Relaxed structures from a DFT study of Zr(NMe2)4 adsorbed on bare RuAl(110)

They can include metastable forms and reference structures, such as a clean host or a free molecule. Learned potentials proposed many of the starting structures, and made any amorphous part.

A slab (Al32C8H24N4Ru32Zr), relaxed in r2SCAN+rVV10 with the first 32 atoms held:
101
Lattice="11.9071 0 0 -5.9535 8.4196 0 0 0 30" pbc="T T F"
Al 1.488 0 5
Al 4.465 0 5
Al 7.442 0 5
Al 10.419 0 5
Ru 0 2.105 5
Ru 2.977 2.105 5
Ru 5.954 2.105 5
Ru 8.93 2.105 5
Al -1.488 4.21 5
Al 1.488 4.21 5
Al 4.465 4.21 5
Al 7.442 4.21 5
Ru -2.977 6.315 5
Ru 0 6.315 5
Ru 2.977 6.315 5
Ru 5.954 6.315 5
Ru 0 0 7.105
Ru 2.977 0 7.105
Ru 5.954 0 7.105
Ru 8.93 0 7.105
Al -1.488 2.105 7.105
Al 1.488 2.105 7.105
Al 4.465 2.105 7.105
Al 7.442 2.105 7.105
Ru -2.977 4.21 7.105
Ru 0 4.21 7.105
Ru 2.977 4.21 7.105
Ru 5.954 4.21 7.105
Al -4.465 6.315 7.105
Al -1.488 6.315 7.105
Al 1.488 6.315 7.105
Al 4.465 6.315 7.105
Al 10.423 0.001 9.175
Ru -0.001 2.114 9.186
Ru 2.982 2.113 9.197
Ru 5.945 2.116 9.197
Ru 8.932 2.109 9.185
Al -1.495 4.208 9.206
Al 1.511 4.205 9.221
Al 7.426 4.203 9.226
Ru -2.974 6.306 9.177
Ru -0.004 6.303 9.178
Ru 2.982 6.305 9.189
Ru 5.948 6.3 9.186
Al -4.465 8.418 9.184
Al -1.488 8.414 9.192
Al 1.483 8.418 9.184
Al 4.462 4.204 9.276
Al 1.502 2.091 11.239
Al 7.432 2.083 11.232
Al -4.457 6.344 11.214
Al 4.472 6.268 11.237
Al 1.476 6.35 11.219
Ru 8.966 0.01 11.257
Ru 11.877 0.015 11.266
Al -1.489 2.137 11.289
Al 4.459 2.16 11.269
Ru 0.014 4.213 11.281
Ru 8.916 4.212 11.302
Al -1.49 6.293 11.275
Ru -2.975 8.4 11.289
Ru -0.005 8.403 11.286
Ru 2.904 4.238 11.545
Ru 6.021 4.223 11.53
H 3.248 0.023 13.295
H 5.79 0.149 13.326
H 0.467 4.318 13.745
H 8.513 4.389 13.661
N 6.393 4.546 13.683
N 2.571 4.601 13.7
H 1.6 6.489 13.81
H 7.229 6.503 13.789
H 7.662 2.861 13.924
H 3.354 6.571 13.897
H 1.408 2.851 14.005
H 5.483 6.449 13.959
Zr 4.467 3.575 14.052
C 3.283 0.659 14.239
N 4.432 1.509 14.24
C 1.385 3.916 14.223
C 7.63 3.923 14.155
C 6.401 5.913 14.214
C 2.491 5.976 14.204
C 5.641 0.746 14.282
H 2.349 1.21 14.3
H 6.525 1.37 14.404
H -2.64 8.341 15.055
H -0.324 8.413 15.084
H 7.752 4.06 15.24
H 1.296 4.062 15.309
H 6.526 5.897 15.303
H 2.414 5.975 15.298
N 4.472 3.919 16.145
H 4.448 6.036 16.152
H 4.491 1.88 16.676
C 4.455 5.191 16.84
C 4.484 2.863 17.144
H 3.569 5.285 17.489
H 5.334 5.305 17.495
H 3.601 2.924 17.801
H 5.367 2.94 17.799

A slab (Al32C8H24N4Ru32Zr), relaxed in r2SCAN+rVV10 with the first 32 atoms held:
101
Lattice="11.9071 0 0 -5.9535 8.4196 0 0 0 30" pbc="T T F"
Al 1.488 0 5
Al 4.465 0 5
Al 7.442 0 5
Al 10.419 0 5
Ru 0 2.105 5
Ru 2.977 2.105 5
Ru 5.954 2.105 5
Ru 8.93 2.105 5
Al -1.488 4.21 5
Al 1.488 4.21 5
Al 4.465 4.21 5
Al 7.442 4.21 5
Ru -2.977 6.315 5
Ru 0 6.315 5
Ru 2.977 6.315 5
Ru 5.954 6.315 5
Ru 0 0 7.105
Ru 2.977 0 7.105
Ru 5.954 0 7.105
Ru 8.93 0 7.105
Al -1.488 2.105 7.105
Al 1.488 2.105 7.105
Al 4.465 2.105 7.105
Al 7.442 2.105 7.105
Ru -2.977 4.21 7.105
Ru 0 4.21 7.105
Ru 2.977 4.21 7.105
Ru 5.954 4.21 7.105
Al -4.465 6.315 7.105
Al -1.488 6.315 7.105
Al 1.488 6.315 7.105
Al 4.465 6.315 7.105
Ru -0.007 2.094 9.185
Ru 2.981 2.093 9.175
Ru 5.951 2.095 9.179
Ru 8.936 2.091 9.184
Al -1.49 4.212 9.174
Al 1.491 4.207 9.181
Al 4.465 4.203 9.191
Al 7.442 4.208 9.185
Ru -2.976 6.322 9.189
Ru -0.002 6.321 9.187
Ru 2.984 6.324 9.196
Ru 5.947 6.321 9.199
Al -4.488 8.412 9.224
Al -1.486 8.418 9.214
Al 1.505 8.414 9.228
Al 4.467 8.412 9.279
Al 1.495 2.138 11.206
Al 7.436 2.144 11.217
Al 10.419 2.061 11.229
Al 1.507 6.298 11.231
Al 7.426 6.297 11.245
Ru 2.951 0.004 11.294
Ru 5.977 0.006 11.309
Al 4.464 2.079 11.275
Ru -2.939 4.224 11.261
Ru -0.034 4.23 11.259
Ru 2.98 4.189 11.286
Ru 5.952 4.189 11.286
Al -1.49 6.357 11.293
Al 4.466 6.367 11.271
Ru 8.864 0.028 11.527
Ru 0.057 0.016 11.55
H 3.23 4.274 13.237
H 5.806 4.345 13.287
H 6.372 0.255 13.52
H 2.529 0.189 13.603
N 0.417 0.443 13.701
N 8.495 0.365 13.698
H 1.37 2.343 13.776
H -0.387 2.413 13.764
H 7.737 2.354 13.858
H 9.484 2.226 13.981
H -4.33 7.149 14.036
H 1.213 7.144 13.951
Zr 4.482 7.809 14.01
C 0.461 1.842 14.146
C 1.256 8.22 14.108
C 3.278 4.92 14.186
H 2.366 5.512 14.211
N 4.458 5.71 14.214
C -4.304 8.228 14.174
C 8.553 1.726 14.251
C 5.633 4.91 14.268
H 6.533 5.496 14.446
H 5.57 4.117 15.027
H 3.244 4.177 14.997
H 1.837 0.03 15.233
H 6.993 0.02 15.163
H 0.469 1.91 15.239
H 8.474 1.694 15.346
H 2.803 7.075 15.947
N 4.606 8.182 16.077
H 0.437 0.679 16.704
C 3.459 7.541 16.691
C 11.406 0.304 17.108
H 2.836 8.252 17.258
H 3.761 6.739 17.384
H 10.923 1.132 17.654
H 5.706 7.958 17.858

A slab (Al32C8H24N4Ru32Zr), relaxed in r2SCAN+rVV10 with the first 32 atoms held:
101
Lattice="11.9071 0 0 -5.9535 8.4196 0 0 0 30" pbc="T T F"
Al 1.488 0 5
Al 4.465 0 5
Al 7.442 0 5
Al 10.419 0 5
Ru 0 2.105 5
Ru 2.977 2.105 5
Ru 5.954 2.105 5
Ru 8.93 2.105 5
Al -1.488 4.21 5
Al 1.488 4.21 5
Al 4.465 4.21 5
Al 7.442 4.21 5
Ru -2.977 6.315 5
Ru 0 6.315 5
Ru 2.977 6.315 5
Ru 5.954 6.315 5
Ru 0 0 7.105
Ru 2.977 0 7.105
Ru 5.954 0 7.105
Ru 8.93 0 7.105
Al -1.488 2.105 7.105
Al 1.488 2.105 7.105
Al 4.465 2.105 7.105
Al 7.442 2.105 7.105
Ru -2.977 4.21 7.105
Ru 0 4.21 7.105
Ru 2.977 4.21 7.105
Ru 5.954 4.21 7.105
Al -4.465 6.315 7.105
Al -1.488 6.315 7.105
Al 1.488 6.315 7.105
Al 4.465 6.315 7.105
Al 1.51 0.009 9.199
Al 4.457 0.008 9.179
Al 7.462 0.009 9.213
Al 10.391 0.007 9.221
Ru -0.01 2.099 9.185
Ru 2.983 2.13 9.191
Ru 5.955 2.12 9.219
Ru 8.92 2.109 9.206
Al -1.479 4.205 9.21
Al 1.478 4.206 9.228
Al 4.47 4.208 9.244
Al 7.412 4.209 9.224
Ru -2.97 6.302 9.175
Ru -0.004 6.319 9.182
Ru 2.958 6.301 9.167
Ru 5.973 6.321 9.154
Al 4.48 6.25 11.072
Al 1.482 2.05 11.219
Al -4.447 6.351 11.214
Al 1.478 6.367 11.213
Ru 5.922 0.014 11.261
Al 7.475 2.05 11.298
Al 10.402 2.119 11.261
Al 4.459 2.183 11.258
Ru 0.01 4.197 11.332
Ru 8.897 4.21 11.274
Al -1.482 6.286 11.277
Ru -2.913 8.416 11.3
Ru 5.954 8.403 11.278
Ru 2.879 4.223 11.508
Ru 3.087 8.331 11.523
Ru 5.962 4.27 11.558
H 0.258 4.029 13.317
H 5.822 8.07 13.348
N 3.727 7.662 13.594
N 2.381 4.092 13.664
N 6.116 4.423 13.745
H 8.22 4.702 13.71
Zr 4.123 5.402 13.795
H 0.928 5.646 13.787
C 1.033 4.574 13.941
H 7.29 6.192 13.918
H 10.808 0.997 14.034
H 1.696 2.107 13.964
H 3.437 2.287 14.033
C 4.964 8.327 14.018
H 5.335 2.476 14.092
H 7.078 2.602 14.227
C 7.32 5.133 14.189
C 2.503 2.772 14.302
H 1.725 7.593 14.285
H 8.453 0.745 14.449
C 6.136 3.124 14.438
C 2.669 8.084 14.53
H 0.716 4.336 14.966
H 5.271 8.014 15.03
H 7.453 5.045 15.276
H 2.443 2.863 15.394
H 6.049 3.265 15.525
H 2.944 7.843 15.567
N 3.979 5.439 15.897
H 5.955 6.186 16.028
H 1.995 4.859 16.292
C 5.124 5.886 16.667
C 2.902 5.151 16.816
H 5.497 5.102 17.346
H 4.869 6.755 17.295
H 2.656 6.033 17.429
H 3.166 4.344 17.518

A slab (Al32C8H24N4Ru32Zr), relaxed in rev-vdW-DF2 with the first 32 atoms held:
101
Lattice="11.9714 0 0 -5.9857 8.465 0 0 0 30.162" pbc="T T F"
Al 1.496 0 5.027
Al 4.489 0 5.027
Al 7.482 0 5.027
Al 10.475 0 5.027
Ru 0 2.116 5.027
Ru 2.993 2.116 5.027
Ru 5.986 2.116 5.027
Ru 8.978 2.116 5.027
Al -1.496 4.233 5.027
Al 1.496 4.233 5.027
Al 4.489 4.233 5.027
Al 7.482 4.233 5.027
Ru -2.993 6.349 5.027
Ru 0 6.349 5.027
Ru 2.993 6.349 5.027
Ru 5.986 6.349 5.027
Ru 0 0 7.143
Ru 2.993 0 7.143
Ru 5.986 0 7.143
Ru 8.978 0 7.143
Al -1.496 2.116 7.143
Al 1.496 2.116 7.143
Al 4.489 2.116 7.143
Al 7.482 2.116 7.143
Ru -2.993 4.233 7.143
Ru 0 4.233 7.143
Ru 2.993 4.233 7.143
Ru 5.986 4.233 7.143
Al -4.489 6.349 7.143
Al -1.496 6.349 7.143
Al 1.496 6.349 7.143
Al 4.489 6.349 7.143
Al 1.498 0 9.227
Al 7.479 0 9.226
Al 10.477 0.003 9.216
Ru -0.001 2.127 9.234
Ru 2.999 2.129 9.248
Ru 5.978 2.129 9.248
Ru 8.979 2.125 9.234
Al -1.498 4.232 9.24
Ru -2.99 6.338 9.225
Ru -0.003 6.338 9.226
Ru 3 6.336 9.237
Ru 5.979 6.335 9.236
Al -1.497 8.462 9.231
Al 1.524 4.228 9.268
Al 4.489 4.226 9.335
Al 7.456 4.227 9.268
Ru 9.016 0.012 11.3
Ru 11.938 0.015 11.306
Al 1.51 2.097 11.316
Al 7.47 2.093 11.318
Al 4.488 2.167 11.348
Ru 0.008 4.234 11.324
Ru 8.969 4.233 11.328
Al 4.492 6.301 11.315
Al -4.482 6.379 11.292
Al 1.488 6.381 11.296
Ru -2.99 8.443 11.327
Ru -0.006 8.442 11.322
Al -1.497 2.146 11.372
Al -1.498 6.326 11.357
Ru 6.059 4.248 11.6
Ru 2.919 4.253 11.605
H 3.18 0.135 13.366
H 5.803 0.138 13.358
H 0.457 4.346 13.806
H 8.526 4.385 13.8
N 2.575 4.603 13.77
N 6.403 4.606 13.764
H 1.626 6.517 13.857
H 7.311 6.542 13.851
H 3.392 6.57 13.976
H 5.545 6.555 13.975
H 1.386 2.854 14.059
H 7.621 2.878 14.056
Zr 4.491 3.599 14.125
C 5.682 0.723 14.338
N 4.493 1.524 14.322
C 1.376 3.926 14.287
C 7.614 3.95 14.281
C 2.508 5.984 14.272
C 6.443 5.988 14.268
C 3.312 0.711 14.35
H 2.397 1.296 14.501
H 6.593 1.319 14.465
H -2.621 8.392 15.132
H -0.334 8.412 15.129
H 1.285 4.066 15.383
H 7.704 4.094 15.377
H 2.41 5.989 15.373
H 6.543 5.994 15.368
N 4.493 3.933 16.227
H 4.471 6.061 16.227
H 4.518 1.884 16.758
C 4.481 5.211 16.921
C 4.509 2.875 17.228
H 3.592 5.308 17.58
H 5.37 5.327 17.577
H 3.623 2.935 17.895
H 5.401 2.954 17.886

A slab (Al32C8H24N4Ru32Zr), relaxed in vdW-DF2 with the first 32 atoms held:
101
Lattice="12.2309 0 0 -6.1155 8.6486 0 0 0 30.816" pbc="T T F"
Al 1.528 0 5.136
Al 4.586 0 5.136
Al 7.644 0 5.136
Al 10.702 0 5.136
Ru 0 2.162 5.136
Ru 3.058 2.162 5.136
Ru 6.116 2.162 5.136
Ru 9.173 2.162 5.136
Al -1.529 4.324 5.136
Al 1.529 4.324 5.136
Al 4.586 4.324 5.136
Al 7.644 4.324 5.136
Ru -3.058 6.487 5.136
Ru 0 6.487 5.136
Ru 3.058 6.487 5.136
Ru 6.116 6.487 5.136
Ru 0 0 7.298
Ru 3.058 0 7.298
Ru 6.116 0 7.298
Ru 9.173 0 7.298
Al -1.528 2.162 7.298
Al 1.529 2.162 7.298
Al 4.586 2.162 7.298
Al 7.644 2.162 7.298
Ru -3.058 4.324 7.298
Ru 0 4.324 7.298
Ru 3.058 4.324 7.298
Ru 6.116 4.324 7.298
Al -4.586 6.487 7.298
Al -1.528 6.487 7.298
Al 1.529 6.487 7.298
Al 4.586 6.487 7.298
Al 1.531 0 9.425
Al 7.641 0 9.425
Al 10.705 0 9.415
Ru 0.001 2.173 9.428
Ru 9.173 2.171 9.428
Al -1.53 4.322 9.423
Ru -3.057 6.474 9.418
Ru -0.002 6.474 9.419
Ru 3.065 6.465 9.442
Ru 6.11 6.463 9.44
Al -1.531 8.647 9.424
Ru 3.065 2.183 9.452
Ru 6.106 2.183 9.452
Al 1.562 4.32 9.467
Al 7.613 4.318 9.468
Al 4.586 4.319 9.551
Ru 9.208 0.008 11.549
Al -4.576 6.516 11.533
Al 1.514 6.524 11.535
Ru 12.202 0.01 11.556
Al 1.535 2.143 11.557
Al 7.641 2.135 11.559
Al -1.529 2.183 11.606
Al 4.583 2.238 11.591
Ru -3.058 4.325 11.556
Ru 0 4.326 11.555
Al 4.593 6.427 11.559
Al -1.53 6.467 11.589
Ru -3.05 8.631 11.564
Ru -0.015 8.634 11.56
Ru 2.972 4.342 11.901
Ru 6.201 4.332 11.898
H 3.221 0.112 13.917
H 5.901 0.101 13.944
N 6.519 4.624 14.204
N 2.666 4.665 14.202
H 8.641 4.362 14.348
H 7.487 6.538 14.293
H 1.763 6.613 14.282
H 0.537 4.466 14.355
H 3.519 6.625 14.404
H 5.732 6.61 14.412
H 1.418 2.947 14.476
H 7.717 2.869 14.46
Zr 4.58 3.608 14.592
C 7.717 3.917 14.748
C 6.607 6.028 14.705
C 2.624 6.073 14.698
N 4.558 1.526 14.804
C 1.449 3.997 14.755
C 3.345 0.711 14.85
C 5.757 0.689 14.88
H 2.451 1.325 14.96
H 6.656 1.287 15.029
H -2.742 8.646 15.686
H -0.428 8.615 15.706
H 7.743 3.99 15.845
H 6.699 6.039 15.797
H 2.53 6.091 15.79
H 1.43 4.079 15.852
N 4.58 3.957 16.715
H 4.62 6.091 16.693
H 4.532 1.913 17.291
C 4.601 5.262 17.399
C 4.549 2.901 17.746
H 3.715 5.393 18.041
H 5.484 5.359 18.052
H 3.661 3 18.392
H 5.43 2.963 18.406
